Relaxed structures: CuAu(101) on TaN(001) (rock salt structure)

The metal film is strained to fit the substrate, and the learned potential PET-MAD placed it. DFT then relaxed the substrate's upper half and the film's two nearest planes, with the rest of the film rigid.

The substrate's slab alone (16 N and 16 Ta atoms), relaxed in r2SCAN+rVV10:
32
Lattice="3.1021 3.1021 0 -6.2042 6.2042 0 0 0 27.1733" pbc="T T F"
N -1.56 1.561 5.5
N 1.542 1.561 5.5
N -4.662 4.663 5.5
N -1.56 4.663 5.5
Ta -0.009 0.008 5.83
Ta -3.111 3.111 5.83
Ta -0.009 3.111 5.83
Ta -3.111 6.213 5.83
N 0 0 7.877
Ta -1.551 1.551 7.877
Ta 1.551 1.551 7.877
N -3.102 3.102 7.877
N 0 3.102 7.877
Ta -4.653 4.653 7.877
Ta -1.551 4.653 7.877
N -3.102 6.204 7.877
N -1.359 1.502 10.046
N 1.49 1.744 10.047
N -1.745 4.712 10.046
N -1.491 7.571 10.043
Ta -0.045 3.269 10.146
Ta 0.043 6.047 10.149
Ta -6.049 6.159 10.151
Ta -3.259 6.259 10.15
Ta -1.572 1.576 12.118
Ta -1.532 4.636 12.114
Ta -4.678 4.684 12.116
Ta -4.631 7.741 12.119
N -0.011 0.03 12.449
N 0.02 3.097 12.442
N -3.091 6.188 12.447
N -0.024 6.219 12.443

The strained film alone (12 Au and 12 Cu atoms), relaxed in r2SCAN+rVV10:
24
Lattice="3.1021 3.1021 0 -6.2042 6.2042 0 0 0 27.1733" pbc="T T F"
Cu -1.291 2.767 14.943
Au 1.258 3.277 14.904
Cu -3.385 4.854 14.94
Au -0.805 5.348 14.905
Cu -5.449 6.908 14.94
Au -2.875 7.405 14.905
Au -0.455 1.556 17.137
Au -2.518 3.631 17.127
Cu 0.069 4.147 17.11
Au -4.593 5.693 17.135
Cu -2.003 6.217 17.112
Cu -4.072 8.281 17.105
Cu -1.704 2.377 19.324
Au 0.881 2.894 19.324
Cu -3.772 4.445 19.324
Au -1.187 4.962 19.324
Cu -5.84 6.513 19.324
Au -3.255 7.03 19.324
Au -1 1.013 21.54
Au -3.069 3.081 21.54
Cu -0.483 3.598 21.54
Au -5.137 5.149 21.54
Cu -2.552 5.666 21.54
Cu -4.62 7.734 21.54

The substrate's slab alone (16 N and 16 Ta atoms), relaxed in r2SCAN+rVV10:
32
Lattice="3.1021 3.1021 0 -6.2042 6.2042 0 0 0 27.1733" pbc="T T F"
N -1.56 1.561 5.5
N 1.542 1.561 5.5
N -4.662 4.663 5.5
N -1.56 4.663 5.5
Ta -0.009 0.008 5.83
Ta -3.111 3.111 5.83
Ta -0.009 3.111 5.83
Ta -3.111 6.213 5.83
N 0 0 7.877
Ta -1.551 1.551 7.877
Ta 1.551 1.551 7.877
N -3.102 3.102 7.877
N 0 3.102 7.877
Ta -4.653 4.653 7.877
Ta -1.551 4.653 7.877
N -3.102 6.204 7.877
N -1.533 1.56 10.061
N -4.635 4.662 10.061
N -1.533 4.662 10.061
N -4.635 7.764 10.061
Ta -3.088 3.11 10.227
Ta 0.014 3.11 10.227
Ta -6.19 6.212 10.227
Ta -3.088 6.212 10.227
Ta 1.54 1.545 12.175
Ta -1.562 4.647 12.175
Ta 1.54 4.647 12.175
Ta -1.562 7.749 12.175
N -0.009 3.096 12.534
N 3.093 3.096 12.534
N -3.111 6.199 12.534
N -0.009 6.199 12.534

The strained film alone (12 Au and 12 Cu atoms), relaxed in r2SCAN+rVV10:
24
Lattice="3.1021 3.1021 0 -6.2042 6.2042 0 0 0 27.1733" pbc="T T F"
Au 0.38 2.248 14.721
Au -1.688 4.316 14.721
Au -3.756 6.384 14.721
Cu 0.904 4.84 14.758
Cu -1.164 6.908 14.758
Cu -3.232 8.976 14.758
Cu -0.746 3.189 16.928
Cu -2.814 5.257 16.928
Cu -4.882 7.325 16.928
Au 1.839 3.707 16.961
Au -0.229 5.775 16.962
Au -2.297 7.843 16.962
Au 0.201 2.068 19.151
Au -1.867 4.136 19.151
Cu 0.718 4.653 19.151
Au -3.935 6.204 19.151
Cu -1.35 6.721 19.151
Cu -3.418 8.79 19.151
Cu -1.163 2.772 21.367
Au 1.422 3.289 21.367
Cu -3.231 4.84 21.367
Au -0.646 5.357 21.367
Cu -5.299 6.908 21.367
Au -2.714 7.425 21.367
